Relaxed structures from a DFT study of interstitial H in amorphous In-Ga-Zn oxide (In:Ga:Zn = 2:1:1)

They can include metastable forms and reference structures, such as a clean host or a free molecule. Learned potentials proposed many of the starting structures, and made any amorphous part.

A periodic cell (Ga18HIn36O99Zn18, charge -1), relaxed in r2SCAN:
172
Lattice="13.1901 0 0 0 13.1901 0 0 0 13.1901" pbc="T T T"
O 12.954 13.018 0.01
O 1.95 1.365 0.147
O 4.395 6.492 0.137
In 7.022 2.151 0.291
O 1.315 10.402 0.291
O 10.04 11.549 0.339
O 10.803 1.781 0.435
O 2.788 4.298 0.458
Ga 9.18 4.876 0.631
In 5.769 11.582 0.624
O 11.021 4.961 0.745
In 9.843 9.598 0.655
Zn 4.707 4.496 0.772
Zn 7.2 7.351 0.99
O 11.884 8.9 1.031
O 4.788 2.308 1.083
O 4.263 10.162 1.109
Ga 1.866 2.939 1.18
O 0.045 3.292 1.181
O 2.054 7.211 1.362
O 8.498 3.312 1.466
In 4.002 8.139 1.467
Zn 12.272 1.6 1.643
In 0.602 11.956 1.611
O 8.239 5.904 1.933
O 8.578 8.598 1.909
O 4.492 12.884 2.036
O 7.162 0.978 2.101
Zn 9.651 1.875 2.102
O 7.199 11.266 2.125
Ga 5.362 1.256 2.468
O 5.905 7.876 2.486
In 11.889 4.582 2.606
O 5.282 4.709 2.712
O 9.768 0.059 2.84
O 12.351 11.015 2.85
O 13.142 0.438 2.883
O 2.385 2.489 2.872
Ga 12.168 9.205 2.869
Zn 6.974 9.511 2.88
O 2.018 11.351 2.943
Ga 8.025 12.714 2.893
O 11.137 2.725 3.124
In 7.329 4.296 3.135
In 1.703 6.731 3.344
Ga 3.589 12.104 3.421
In 9.166 7.178 3.468
O 3.338 8.159 3.516
O 0.45 5.028 3.63
O 0.149 8.086 3.734
O 10.838 5.947 3.81
In 3.774 3.623 3.893
In 5.021 6.561 3.942
Zn 1.348 1.294 4
O 5.295 2.125 4.034
O 10.711 8.725 3.971
In 11.475 12.651 3.963
O 4.69 10.831 4.184
O 8.241 2.9 4.391
O 3.2 5.578 4.363
O 2.742 0.008 4.735
Zn 1.261 11.537 4.73
O 7.524 12.872 4.695
Zn 10.154 2.713 4.842
O 6.82 5.718 4.768
O 7.378 9.808 4.772
Ga 3.749 9.353 4.854
In 12.002 7.204 5.111
Zn 9.374 9.721 5.059
O 10.377 11.302 5.304
In 6.777 1.75 5.44
O 10.709 0.9 5.48
In 0.419 4.189 5.549
O 0.761 2.159 5.622
O 5 8.067 5.569
O 2.222 10.087 5.585
In 6.114 11.368 5.641
O 12.949 12.275 5.592
In 7.382 7.875 5.766
O 3.376 3.012 5.86
O 11.593 3.579 6.022
H 9.682 6.37 6.159
In 9.176 12.808 6.201
O 0.239 6.128 6.302
O 5.352 0.214 6.38
Zn 12.366 1.352 6.412
In 3.328 0.937 6.578
Zn 7.232 5.036 6.579
O 10.519 6.381 6.657
O 12.139 8.685 6.778
In 11.962 10.85 6.786
O 6.232 3.379 6.904
O 8.987 9.01 6.922
O 8.903 4.134 7.016
O 7.973 1.123 7.086
O 4.746 10.464 7.107
Ga 4.416 3.675 7.222
Ga 10.656 4.55 7.235
O 7.571 11.561 7.189
O 6.651 6.807 7.438
In 4.415 7.318 7.438
Zn 0.639 7.626 7.483
In 2.519 10.564 7.563
Zn 10.425 8.025 7.808
O 2.458 8.262 7.761
O 4.015 5.323 7.912
O 10.407 11.965 7.947
O 2.511 12.73 7.972
In 6.482 13.126 8.145
O 12.657 1.12 8.293
O 3.975 2.199 8.257
O 0.262 10.912 8.312
In 8.09 2.738 8.438
In 8.796 10.445 8.546
Zn 0.628 12.882 8.749
O 11.367 4.487 8.915
O 9.935 1.794 8.956
In 5.304 10.141 9.111
Ga 10.017 0.014 9.297
Zn 7.202 7.327 9.264
O 4.676 8.2 9.305
O 10.653 9.38 9.31
O 9.173 7.055 9.418
O 0.388 7.9 9.483
O 6.585 1.474 9.593
In 11.868 2.514 9.596
O 7.27 9.375 9.585
O 3.05 10.447 9.602
O 8.099 4.302 9.724
Zn 12.648 9.739 9.657
O 5.423 12.15 9.694
O 8.435 12.315 9.687
Zn 4.256 5.381 9.845
Ga 4.851 2.186 9.866
In 2.571 8.36 10.02
In 3.246 12.479 10.195
In 9.889 5.184 10.376
O 5.096 3.83 10.522
O 5.983 6.451 10.583
Ga 10.103 8.154 10.626
O 1.195 12.876 10.625
O 10.898 0.263 10.941
O 3.757 1.196 10.905
O 3.105 6.486 10.877
Ga 13.064 6.811 10.938
O 11.259 6.784 11.061
In 7.086 12.955 11.162
O 13.132 2.332 11.301
O 10.664 3.337 11.298
In 6.877 4.728 11.308
O 12.299 10.117 11.546
Zn 7.409 9.419 11.612
O 0.438 5.259 11.733
Ga 4.933 7.46 11.802
O 3.607 8.902 11.879
Ga 0.778 0.851 11.957
O 8.291 1.409 11.97
Ga 10.074 1.673 11.984
O 9.244 8.902 11.996
O 0.879 7.876 12.079
O 8.73 5.466 12.169
O 6.895 11.141 12.156
In 11.488 11.918 12.219
O 3.616 12.013 12.312
In 12.303 3.873 12.572
O 6.386 8.227 12.711
O 5.955 0.371 12.821
In 2.185 6.106 12.779
Ga 0.016 9.216 12.926
Ga 3.077 10.371 12.878
In 3.924 0.875 12.956
O 6.413 4.098 13.162

A periodic cell (Ga18HIn36O99Zn18, charge -1), relaxed in HSE06:
172
Lattice="13.1901 0 0 0 13.1901 0 0 0 13.1901" pbc="T T T"
O 1.967 1.387 0.117
O 4.39 6.51 0.134
In 7.017 2.139 0.277
O 1.328 10.393 0.309
O 2.786 4.307 0.438
O 10.057 11.502 0.376
O 10.784 1.705 0.453
Ga 9.17 4.867 0.634
In 5.782 11.579 0.643
O 11.013 4.941 0.736
In 9.862 9.556 0.653
Zn 4.705 4.487 0.765
Zn 7.201 7.353 1.01
O 11.89 8.899 1.044
O 4.789 2.283 1.074
O 4.284 10.14 1.075
Ga 1.87 2.947 1.164
O 0.047 3.299 1.166
O 2.076 7.196 1.367
O 8.472 3.311 1.456
In 4 8.137 1.481
In 0.601 11.959 1.617
Zn 12.257 1.64 1.678
O 8.59 8.588 1.916
O 8.249 5.893 1.951
O 7.178 0.968 2.086
Zn 9.631 1.865 2.095
O 7.195 11.266 2.144
O 4.515 12.871 2.056
Ga 5.381 1.248 2.458
O 5.896 7.869 2.495
In 11.873 4.612 2.594
O 5.286 4.691 2.702
O 9.769 0.056 2.874
O 13.132 0.44 2.885
O 2.382 2.51 2.859
Ga 12.172 9.209 2.877
Zn 6.992 9.503 2.894
O 12.37 11.015 2.858
O 2.029 11.387 2.937
Ga 8.029 12.711 2.905
O 11.114 2.764 3.106
In 7.321 4.295 3.139
In 1.702 6.733 3.334
Ga 3.595 12.122 3.442
In 9.166 7.181 3.483
O 3.333 8.16 3.516
O 0.424 5.055 3.615
O 0.152 8.086 3.735
O 10.849 5.978 3.806
In 3.783 3.607 3.888
In 5.017 6.548 3.938
Zn 1.349 1.312 4
O 5.313 2.116 4.021
O 10.714 8.735 3.975
In 11.482 12.642 3.975
O 4.685 10.843 4.206
O 3.202 5.565 4.319
O 8.227 2.905 4.391
O 2.744 0.026 4.744
Zn 1.263 11.517 4.72
O 7.526 12.873 4.704
Zn 10.146 2.705 4.829
O 6.782 5.687 4.765
Ga 3.758 9.351 4.849
O 7.373 9.803 4.789
In 12.002 7.229 5.111
Zn 9.377 9.729 5.079
O 10.374 11.314 5.325
In 6.776 1.756 5.447
O 10.715 0.902 5.484
In 0.363 4.226 5.524
O 0.722 2.223 5.583
O 4.987 8.053 5.561
O 2.242 10.092 5.593
In 6.128 11.367 5.645
O 12.946 12.24 5.577
O 3.405 2.982 5.846
In 7.395 7.862 5.752
O 11.561 3.598 6.03
H 9.69 6.386 6.154
In 9.181 12.82 6.204
O 0.224 6.144 6.296
O 5.374 0.211 6.391
Zn 12.347 1.429 6.424
In 3.365 0.923 6.579
Zn 7.211 5.026 6.578
O 10.515 6.385 6.661
O 12.134 8.703 6.777
In 11.961 10.866 6.798
O 6.219 3.368 6.904
O 8.979 9.013 6.934
O 8.882 4.138 7.045
O 7.98 1.129 7.085
O 4.763 10.473 7.103
Ga 4.407 3.669 7.219
O 7.583 11.571 7.189
Ga 10.628 4.56 7.25
O 6.653 6.817 7.418
In 4.416 7.312 7.42
Zn 0.637 7.638 7.493
In 2.542 10.574 7.557
Zn 10.424 8.036 7.803
O 2.464 8.263 7.755
O 4.016 5.326 7.891
O 10.397 11.964 7.962
O 2.527 12.726 7.956
In 6.5 13.12 8.147
O 12.676 1.16 8.291
O 3.963 2.197 8.253
O 0.248 10.928 8.318
In 8.101 2.725 8.451
In 8.792 10.445 8.543
Zn 0.643 12.903 8.735
O 11.336 4.466 8.925
O 9.934 1.774 8.982
In 5.313 10.142 9.092
Zn 7.184 7.341 9.254
O 4.69 8.204 9.265
O 10.641 9.368 9.319
Ga 10.003 13.187 9.322
O 9.151 7.036 9.437
O 0.407 7.918 9.504
O 6.588 1.465 9.579
In 11.857 2.51 9.606
O 7.269 9.389 9.587
O 3.065 10.449 9.581
Zn 12.642 9.755 9.674
O 5.434 12.14 9.682
O 8.423 12.302 9.698
Ga 4.86 2.186 9.848
O 8.112 4.261 9.758
Zn 4.228 5.387 9.838
In 2.6 8.358 9.988
In 3.259 12.474 10.192
In 9.878 5.173 10.395
O 5.106 3.839 10.465
O 5.964 6.461 10.586
Ga 10.09 8.135 10.62
O 1.229 12.913 10.601
O 3.802 1.177 10.897
O 3.072 6.491 10.863
Ga 13.068 6.82 10.946
O 10.878 0.238 10.964
O 11.261 6.774 11.033
In 7.076 12.941 11.168
O 13.114 2.322 11.303
O 10.667 3.327 11.326
In 6.862 4.739 11.291
Zn 7.422 9.431 11.622
O 12.306 10.145 11.567
O 0.44 5.262 11.729
Ga 4.944 7.475 11.818
O 3.611 8.906 11.847
Ga 0.786 0.851 11.95
O 8.287 1.387 11.977
Ga 10.069 1.664 11.997
O 9.257 8.894 11.998
O 0.849 7.862 12.12
O 8.715 5.455 12.176
O 6.892 11.145 12.173
In 11.478 11.925 12.261
O 3.595 12.013 12.304
In 12.32 3.881 12.561
O 6.408 8.216 12.708
O 5.953 0.354 12.827
In 2.187 6.116 12.774
In 3.929 0.865 12.942
Ga 0.018 9.23 12.935
Ga 3.082 10.365 12.867
O 6.384 4.058 13.111
O 12.991 12.987 13.182
